Relaxed structures: R-3m Ba2NF(10-14) on P-4m2 InGaAs2(001) [zincblende (100)]

2 cells of Ba2NF(10-14) on 4 of InGaAs2(001), with [1-210] along [010]; the film is strained by +3.8% and +3.0% in the plane and −1.5% along its normal. The learned potential PET-MAD placed the film on the substrate, for up to three pairs of terminations. DFT then relaxed up to 6 Å on each side of the interface, with the rest of the substrate held and the rest of the film rigid, and the same atoms of each slab alone.

The interface (32 As, 32 Ba, 16 F, 16 Ga, 16 In and 16 N atoms), relaxed in r2SCAN+rVV10:
128
Lattice="0 8.2574 0 -8.2574 0 0 0 0 57.6" pbc="T T F"
As -2.068 0.227 6.997
Ga -6.193 2.06 6.966
As -2.066 3.893 6.999
As -6.197 4.356 6.997
Ga -2.064 6.188 6.966
As -6.195 8.022 6.999
In -4.131 4.124 8.686
In -0.003 4.122 8.689
In -4.131 8.251 8.689
In -0.003 8.253 8.686
As -4.124 2.06 10.307
As -0.003 2.058 10.306
As -8.253 6.189 10.307
As -4.132 6.186 10.306
Ga -6.193 2.064 11.66
Ga -2.064 2.064 11.66
Ga -6.193 6.193 11.66
Ga -2.064 6.193 11.66
As -6.193 0 13.023
As -2.064 0 13.023
As -6.193 4.129 13.023
As -2.064 4.129 13.023
In -4.129 0 14.624
In 0 0 14.624
In -4.129 4.129 14.624
In 0 4.129 14.624
As -4.129 2.064 16.226
As 0 2.064 16.226
As -4.129 6.193 16.226
As 0 6.193 16.226
Ga -6.193 2.064 17.589
Ga -2.064 2.064 17.589
Ga -6.193 6.193 17.589
Ga -2.064 6.193 17.589
As -6.193 0 18.952
As -2.064 0 18.952
As -6.193 4.129 18.952
As -2.064 4.129 18.952
In -4.129 0 20.553
In 0 0 20.553
In -4.129 4.129 20.553
In 0 4.129 20.553
As -4.129 2.064 22.155
As 0 2.064 22.155
As -4.129 6.193 22.155
As 0 6.193 22.155
Ga -6.193 2.064 23.518
Ga -2.064 2.064 23.518
Ga -6.193 6.193 23.518
Ga -2.064 6.193 23.518
As -6.21 0.002 24.899
As -2.067 0.009 24.871
As -6.199 4.124 24.892
As -2.05 4.12 24.874
In -0.043 0.09 26.51
In -4.113 0.165 26.477
In -0.017 3.984 26.509
In -4.102 4.052 26.475
Ga -6.223 6.194 28.028
As -3.922 6.244 28.073
As -0.267 6.156 28.118
As -8.035 2.03 28.248
As -4.296 2.11 28.223
Ga -2.036 2.135 29.194
Ba -4.164 0.034 31.039
N -2.039 2.25 31.031
Ba -3.894 4.455 30.997
Ba -8.184 4.176 31.146
Ba -0.295 8.066 31.108
F -6.165 6.317 31.272
F -5.951 2.918 31.511
N -2.385 6.631 31.474
Ba -1.915 2.101 33.741
F -4.289 0.192 33.808
N -0.133 4.181 33.821
F -4.078 4.275 33.811
N -8.253 0.104 33.876
Ba -6.375 2.082 33.943
Ba -1.99 6.23 33.919
Ba -6.395 6.245 33.957
Ba -8.195 0.071 36.587
Ba -8.195 4.2 36.587
Ba -4.359 0.071 36.721
N -6.279 2.141 36.651
F -2.146 2.139 36.652
Ba -4.359 4.2 36.721
N -6.279 6.27 36.651
F -2.146 6.268 36.652
N -4.246 0.077 39.431
F -0.114 0.075 39.432
Ba -6.162 2.136 39.366
N -4.246 4.205 39.431
F -0.114 4.203 39.432
Ba -6.162 6.264 39.366
Ba -2.327 2.135 39.5
Ba -2.327 6.264 39.5
Ba -4.13 0.071 42.146
Ba -4.13 4.2 42.146
F -6.338 2.139 42.211
N -2.213 2.141 42.211
F -6.338 6.268 42.211
N -2.213 6.27 42.211
Ba -0.294 0.071 42.28
Ba -0.294 4.2 42.28
Ba -2.097 2.136 44.926
Ba -2.097 6.264 44.926
F -4.306 0.075 44.991
N -0.181 0.077 44.99
F -4.306 4.203 44.991
N -0.181 4.205 44.99
Ba -6.519 2.135 45.06
Ba -6.519 6.264 45.06
Ba -0.115 0.079 47.742
Ba -0.115 4.208 47.742
Ba -4.575 0.067 47.836
N -6.511 2.129 47.847
Ba -4.575 4.195 47.836
N -6.511 6.258 47.847
F -2.345 2.122 47.905
F -2.345 6.25 47.905
N -4.299 0.051 50.345
N -4.299 4.18 50.345
F -0.239 0 50.525
Ba -6.36 2.13 50.474
F -0.239 4.129 50.525
Ba -6.36 6.258 50.474
Ba -2.659 2.151 50.641
Ba -2.659 6.279 50.641

The strained slab of R-3m Ba2NF(10-14) alone (32 Ba, 16 F and 16 N atoms), relaxed in r2SCAN+rVV10:
64
Lattice="0 8.2574 0 -8.2574 0 0 0 0 33.6" pbc="T T F"
Ba -3.93 0.037 7.043
Ba -3.933 4.166 7.044
F -6.195 2.621 7.197
Ba -0.289 4.098 7.179
F -6.193 6.752 7.198
Ba -0.287 8.227 7.18
N -2.237 2.258 7.342
N -2.235 6.385 7.341
F -4.237 0.103 9.738
F -4.24 4.231 9.738
N -0.094 0.065 9.818
N -0.092 4.194 9.818
Ba -6.46 2.099 9.871
Ba -2.036 2.077 9.86
Ba -6.459 6.227 9.871
Ba -2.036 6.207 9.86
Ba -0.012 0.059 12.557
N -6.354 2.128 12.622
F -2.221 2.126 12.623
Ba -0.012 4.187 12.557
N -6.354 6.257 12.622
F -2.221 6.255 12.623
Ba -4.434 0.058 12.691
Ba -4.434 4.187 12.691
Ba -6.237 2.123 15.337
Ba -6.237 6.252 15.337
N -4.321 0.064 15.401
F -0.188 0.062 15.402
N -4.321 4.193 15.401
F -0.188 4.191 15.402
Ba -2.402 2.123 15.471
Ba -2.402 6.251 15.471
Ba -4.205 0.059 18.117
Ba -4.205 4.187 18.117
F -6.413 2.126 18.182
N -2.288 2.128 18.181
F -6.413 6.255 18.182
N -2.288 6.257 18.181
Ba -0.369 0.058 18.251
Ba -0.369 4.187 18.251
Ba -2.172 2.123 20.897
Ba -2.172 6.252 20.897
F -4.381 0.062 20.962
N -0.256 0.064 20.961
Ba -6.594 2.123 21.031
F -4.381 4.191 20.962
N -0.256 4.193 20.961
Ba -6.594 6.251 21.031
Ba -0.19 0.067 23.713
Ba -0.19 4.195 23.713
Ba -4.65 0.054 23.807
N -6.586 2.116 23.818
Ba -4.65 4.183 23.807
N -6.586 6.245 23.818
F -2.42 2.109 23.876
F -2.42 6.238 23.876
N -4.374 0.039 26.316
N -4.374 4.167 26.316
Ba -6.435 2.117 26.445
Ba -6.435 6.246 26.445
F -0.314 4.116 26.496
F -0.314 8.245 26.496
Ba -2.734 2.138 26.612
Ba -2.734 6.267 26.612

The interface (32 As, 32 Ba, 16 F, 16 Ga, 16 In and 16 N atoms), relaxed in r2SCAN+rVV10:
128
Lattice="0 8.2574 0 -8.2574 0 0 0 0 57.6" pbc="T T F"
In 0 0.005 6.991
In -4.129 4.133 6.991
As -4.127 1.664 7.243
As 0.001 2.473 7.241
As -8.255 5.793 7.243
As -4.128 6.602 7.241
Ga -6.194 2.063 8.692
Ga -2.065 2.064 8.692
Ga -6.193 6.193 8.692
Ga -2.065 6.191 8.692
As -6.18 4.128 10.088
As -2.076 4.127 10.09
As -6.205 8.255 10.09
As -2.051 8.256 10.088
In -4.129 0 11.687
In 0 0 11.687
In -4.129 4.129 11.687
In 0 4.129 11.687
As -4.129 2.064 13.288
As 0 2.064 13.288
As -4.129 6.193 13.288
As 0 6.193 13.288
Ga -6.193 2.064 14.651
Ga -2.064 2.064 14.651
Ga -6.193 6.193 14.651
Ga -2.064 6.193 14.651
As -6.193 0 16.014
As -2.064 0 16.014
As -6.193 4.129 16.014
As -2.064 4.129 16.014
In -4.129 0 17.616
In 0 0 17.616
In -4.129 4.129 17.616
In 0 4.129 17.616
As -4.129 2.064 19.217
As 0 2.064 19.217
As -4.129 6.193 19.217
As 0 6.193 19.217
Ga -6.193 2.064 20.58
Ga -2.064 2.064 20.58
Ga -6.193 6.193 20.58
Ga -2.064 6.193 20.58
As -6.193 0 21.943
As -2.064 0 21.943
As -6.193 4.129 21.943
As -2.064 4.129 21.943
In -4.129 0 23.545
In 0 0 23.545
In -4.129 4.129 23.545
In 0 4.129 23.545
As -4.128 2.046 25.122
As -4.125 6.21 25.13
As -0.014 2.085 25.175
As -0.013 6.18 25.156
Ga -6.15 1.954 26.519
Ga -6.166 6.247 26.515
Ga -2.129 1.989 26.557
Ga -2.103 6.285 26.551
As -5.77 4.101 27.934
As -1.724 0.02 28.018
In -0.019 4.092 28.031
As -2.526 4.155 27.992
As -6.511 8.235 27.985
In -4.119 8.097 28.996
Ba -6.289 1.84 31.033
Ba -5.929 5.708 30.983
Ba -2.403 2.162 31.076
Ba -1.967 6.085 31.112
N -4.106 7.89 31.069
F -8.253 3.884 31.172
F -7.968 7.34 31.44
N -4.521 3.498 31.48
Ba -3.999 8.098 33.703
F -6.369 1.704 33.795
N -2.04 1.866 33.832
F -6.115 5.952 33.788
N -2.167 6.006 33.77
Ba -0.195 3.922 33.907
Ba -4.041 3.971 33.895
Ba -0.193 8.091 33.911
Ba -2.007 1.853 36.549
Ba -2.007 5.982 36.549
F -4.216 3.921 36.614
N -0.091 3.923 36.613
F -4.216 8.049 36.614
N -0.091 8.051 36.613
Ba -6.429 1.853 36.683
Ba -6.429 5.981 36.683
Ba -8.232 3.917 39.328
Ba -8.232 8.046 39.328
N -6.316 1.858 39.393
F -2.183 1.856 39.394
N -6.316 5.987 39.393
F -2.183 5.985 39.394
Ba -4.396 3.917 39.462
Ba -4.396 8.046 39.462
Ba -6.199 1.853 42.108
Ba -6.199 5.982 42.108
Ba -2.364 1.853 42.242
N -4.283 3.923 42.173
F -0.15 3.921 42.173
Ba -2.364 5.981 42.242
F -0.15 8.049 42.173
N -4.283 8.051 42.173
Ba -4.167 3.917 44.888
Ba -4.167 8.046 44.888
F -6.375 1.856 44.953
N -2.25 1.858 44.953
Ba -0.331 3.917 45.022
F -6.375 5.985 44.953
N -2.25 5.987 44.953
Ba -0.331 8.046 45.022
Ba -2.185 1.861 47.705
Ba -2.185 5.99 47.705
Ba -6.645 1.848 47.798
N -0.323 3.91 47.81
Ba -6.645 5.977 47.798
N -0.323 8.039 47.81
F -4.414 3.903 47.867
F -4.414 8.032 47.867
N -6.368 1.833 50.307
N -6.368 5.962 50.307
Ba -0.172 3.912 50.436
Ba -0.172 8.04 50.436
F -2.309 1.782 50.487
F -2.309 5.911 50.487
Ba -4.729 3.932 50.603
Ba -4.729 8.061 50.603
